Relaxed surfaces of HfScC2 (R-3m)

Miller indices refer to the conventional cell with roughly a = 3.3 Å, c = 16.1 Å. A slab's termination, or an adsorbate's site, needn't be the most stable one. Unless it was free, the lattice is the bulk crystal's, which may come from another functional.

A (10-14) slab (14 C, 7 Hf and 7 Sc atoms), relaxed in r2SCAN:
28
Lattice="3.2918 0 0 0 6.5903 0 0 0 29.0272" pbc="T T F"
Sc 1.646 1.656 7.549
C 0 3.354 7.536
Hf 1.646 4.935 7.598
C 0 6.539 7.572
C 1.646 4.979 9.816
Hf 0 0.002 9.86
C 1.646 1.606 9.891
Sc 0 3.29 9.86
C 0 0.033 12.163
Hf 1.646 1.64 12.179
C 0 3.251 12.219
Sc 1.646 4.938 12.167
C 1.646 1.681 14.487
Hf 0 3.288 14.514
C 1.646 4.896 14.54
Sc 0 6.584 14.514
C 0 3.326 16.809
Hf 1.646 4.937 16.848
Sc 1.646 1.639 16.86
C 0 6.544 16.864
C 1.646 4.971 19.136
C 1.646 1.598 19.211
Sc 0 3.287 19.167
Hf 0 6.575 19.167
Hf 1.646 1.642 21.429
C 0 0.037 21.455
C 0 3.222 21.491
Sc 1.646 4.92 21.478
